Relaxed structures: I4/mmm Pt2Si(101) on P2/c ZnWO4(010)

5 cells of Pt2Si(101) on 3 of ZnWO4(010), with [13-1] along [10-1]; the film is strained by −0.5% and −1.9% in the plane and +1.6% along its normal. The learned potential PET-MAD placed the film on the substrate, for up to three pairs of terminations. DFT then relaxed up to 6 Å on each side of the interface, with the rest of the substrate held and the rest of the film rigid, and the same atoms of each slab alone.

The interface (96 O, 40 Pt, 20 Si, 24 W and 24 Zn atoms), relaxed in r2SCAN+rVV10:
204
Lattice="4.7022 4.9081 0 -9.2808 4.9081 0 0 0 48" pbc="T T F"
O -1.179 2.785 6.579
O -8.092 4.588 6.579
O -3.431 4.588 6.579
O 1.23 4.588 6.579
O -5.799 7.693 6.579
O -1.138 7.693 6.579
Zn 0.004 1.235 7.114
Zn -4.615 6.143 7.114
Zn 0.046 6.143 7.114
W -6.967 3.686 7.624
W -2.306 3.686 7.624
W 2.355 3.686 7.624
O -3.348 2.187 8.151
O 1.313 2.186 8.151
O -5.919 5.183 8.151
O -1.258 5.183 8.151
O 3.403 5.183 8.151
O -3.307 7.095 8.151
O -1.295 2.75 9.33
O -7.971 4.616 9.328
O -3.31 4.616 9.328
O 1.351 4.616 9.328
O -5.915 7.658 9.33
O -1.254 7.658 9.33
W -2.321 1.229 9.8
W -6.94 6.137 9.8
W -2.28 6.137 9.8
Zn -4.631 3.682 10.544
Zn 0.03 3.682 10.544
Zn -4.59 8.59 10.544
O -3.515 1.979 10.896
O 1.146 1.979 10.896
O -5.751 5.383 10.898
O -1.09 5.383 10.898
O 3.571 5.383 10.898
O -3.474 6.887 10.896
O -1.109 2.93 12.273
O -8.151 4.432 12.273
O -3.49 4.432 12.273
O 1.171 4.432 12.273
O -5.729 7.838 12.273
O -1.068 7.838 12.273
Zn 0.01 1.227 12.593
Zn -4.609 6.135 12.593
Zn 0.052 6.135 12.593
W -6.961 3.681 13.384
W -2.3 3.681 13.384
W 2.361 3.681 13.384
O -3.327 2.138 13.825
O 1.334 2.138 13.825
O -5.933 5.224 13.825
O -1.272 5.224 13.825
O 3.389 5.224 13.825
O -3.286 7.046 13.825
O -1.293 2.77 15.024
O -7.967 4.592 15.024
O -3.306 4.592 15.024
O 1.355 4.592 15.024
O -5.913 7.678 15.024
O -1.252 7.678 15.024
W -2.32 1.227 15.464
W -6.94 6.135 15.464
W -2.279 6.135 15.464
Zn -4.63 3.681 16.256
Zn 0.031 3.681 16.256
Zn -4.589 8.589 16.256
O -3.51 1.978 16.575
O 1.151 1.978 16.575
O -5.75 5.384 16.575
O -1.089 5.384 16.575
O 3.572 5.384 16.575
O -3.469 6.886 16.575
O -1.109 2.93 17.962
O -8.151 4.432 17.962
O -3.49 4.432 17.962
O 1.171 4.432 17.962
O -5.729 7.838 17.962
O -1.068 7.838 17.962
Zn 0.01 1.227 18.281
Zn -4.609 6.135 18.281
Zn 0.052 6.135 18.281
W -6.961 3.681 19.073
W -2.3 3.681 19.073
W 2.361 3.681 19.073
O -3.327 2.138 19.513
O 1.334 2.138 19.513
O -5.933 5.224 19.513
O -1.272 5.224 19.513
O 3.389 5.224 19.513
O -3.286 7.046 19.513
O -1.293 2.77 20.712
O -7.967 4.592 20.712
O -3.306 4.592 20.712
O 1.355 4.592 20.712
O -5.913 7.678 20.712
O -1.252 7.678 20.712
W -2.32 1.227 21.153
W -6.94 6.135 21.153
W -2.279 6.135 21.153
Zn -4.63 3.681 21.945
Zn 0.031 3.681 21.945
Zn -4.589 8.589 21.945
O -3.51 1.978 22.264
O 1.151 1.978 22.264
O -5.75 5.384 22.264
O -1.089 5.384 22.264
O 3.572 5.384 22.264
O -3.469 6.886 22.264
O -5.723 7.849 23.644
O -1.063 7.837 23.645
O -1.114 2.934 23.66
O -8.138 4.432 23.654
O -3.487 4.429 23.678
O 1.177 4.439 23.651
Zn 0.014 1.225 23.968
Zn -4.598 6.147 23.977
Zn 0.062 6.14 23.978
W -6.944 3.685 24.757
W -2.291 3.681 24.778
W 2.363 3.681 24.755
O -3.319 2.14 25.215
O 1.354 2.136 25.175
O -5.921 5.222 25.196
O -1.279 5.234 25.193
O 3.403 5.219 25.2
O -3.269 7.057 25.211
O -1.263 2.763 26.416
O -7.972 4.602 26.409
O 1.353 4.591 26.406
O -5.871 7.661 26.38
O -1.208 7.692 26.4
O -3.305 4.609 26.454
W -2.295 1.214 26.841
W -6.933 6.14 26.841
W -2.246 6.147 26.85
Zn -4.638 3.707 27.628
Zn -4.579 8.567 27.561
Zn 0.032 3.689 27.662
O 1.212 2.087 27.884
O -1.054 5.365 27.887
O -3.428 2.006 27.971
O -5.793 5.334 27.977
O 3.538 5.287 27.962
O -3.366 7.017 27.984
Pt -4.085 2.552 30.057
Pt 3.487 4.343 30.092
Pt -6.827 5.353 30.239
Pt -3.08 6.353 30.198
Pt -0.281 3.429 30.29
Si -2.475 4.11 30.806
Si 1.285 5.087 30.821
Si 0.292 1.138 30.859
Si -5.235 7.025 30.872
Si -1.519 8.019 30.856
Pt -1.898 1.776 31.698
Pt 1.911 2.786 31.742
Pt -0.879 5.759 31.726
Pt -4.619 4.72 31.766
Pt -3.689 8.672 31.77
Pt -2.437 4.076 33.343
Pt 1.278 5.058 33.346
Pt 0.308 1.154 33.356
Pt -5.221 7.012 33.367
Pt -1.497 8.009 33.367
Si -1.869 1.822 34.183
Si 1.879 2.804 34.2
Si -4.622 4.758 34.208
Si -0.896 5.748 34.193
Si -3.672 8.697 34.21
Pt -4.036 2.51 35.033
Pt -0.299 3.491 35.033
Pt 3.438 4.473 35.033
Pt -6.808 5.454 35.033
Pt -3.071 6.436 35.033
Pt -1.888 1.937 36.682
Pt 1.849 2.918 36.682
Pt -4.66 4.881 36.682
Pt -0.923 5.863 36.682
Pt -3.695 8.808 36.682
Si -4.067 2.626 37.508
Si -0.33 3.607 37.508
Si 3.407 4.589 37.508
Si -6.839 5.57 37.508
Si -3.102 6.552 37.508
Pt 0.261 1.355 38.356
Pt -6.247 3.318 38.356
Pt -2.51 4.3 38.356
Pt 1.226 5.282 38.356
Pt -5.282 7.245 38.356
Pt -4.075 2.649 39.943
Pt -0.338 3.631 39.943
Pt 3.399 4.612 39.943
Pt -6.847 5.594 39.943
Pt -3.11 6.576 39.943
Si 0.273 1.31 40.908
Si -2.499 4.255 40.908
Si 1.238 5.237 40.908
Si -5.271 7.2 40.908
Si -1.534 8.182 40.908
Pt -1.905 1.99 41.449
Pt 1.832 2.972 41.449
Pt -4.677 4.935 41.449
Pt -0.94 5.917 41.449
Pt -3.712 8.862 41.449

The strained slab of I4/mmm Pt2Si(101) alone (40 Pt and 20 Si atoms), relaxed in r2SCAN+rVV10:
60
Lattice="4.7022 4.9081 0 -9.2808 4.9081 0 0 0 25.6" pbc="T T F"
Pt -3.996 2.482 7.202
Pt -0.259 3.463 7.202
Pt 3.478 4.445 7.202
Pt -6.768 5.427 7.202
Pt -3.031 6.408 7.202
Si 0.335 1.198 7.771
Si -2.437 4.143 7.77
Si 1.3 5.125 7.771
Si -5.208 7.088 7.771
Si -1.472 8.07 7.771
Pt -1.826 1.829 8.695
Pt 1.91 2.81 8.695
Pt -4.598 4.774 8.695
Pt -0.861 5.755 8.695
Pt -3.633 8.7 8.695
Pt 0.347 1.164 10.297
Pt -2.425 4.108 10.297
Pt 1.312 5.09 10.297
Pt -5.197 7.053 10.297
Pt -1.46 8.035 10.297
Si -1.831 1.848 11.146
Si 1.906 2.83 11.146
Si -4.603 4.793 11.145
Si -0.866 5.775 11.146
Si -3.638 8.72 11.146
Pt -4.008 2.537 11.977
Pt -0.271 3.519 11.977
Pt 3.466 4.5 11.977
Pt -6.78 5.482 11.977
Pt -3.043 6.464 11.977
Pt -1.86 1.964 13.626
Pt 1.877 2.946 13.626
Pt -4.632 4.909 13.626
Pt -0.895 5.891 13.626
Pt -3.667 8.835 13.626
Si -4.039 2.653 14.452
Si -0.302 3.635 14.452
Si 3.435 4.616 14.452
Si -6.811 5.598 14.452
Si -3.074 6.58 14.452
Pt 0.289 1.383 15.3
Pt -6.219 3.346 15.3
Pt -2.482 4.328 15.3
Pt 1.254 5.309 15.3
Pt -5.254 7.272 15.3
Pt -4.047 2.677 16.887
Pt -0.31 3.658 16.887
Pt 3.427 4.64 16.887
Pt -6.819 5.622 16.887
Pt -3.082 6.603 16.887
Si 0.3 1.338 17.852
Si -6.208 3.301 17.852
Si -2.471 4.283 17.852
Si 1.266 5.264 17.852
Si -5.243 7.228 17.852
Pt -1.877 2.018 18.394
Pt 1.86 3 18.394
Pt -4.649 4.963 18.394
Pt -0.912 5.944 18.394
Pt -3.684 8.889 18.394
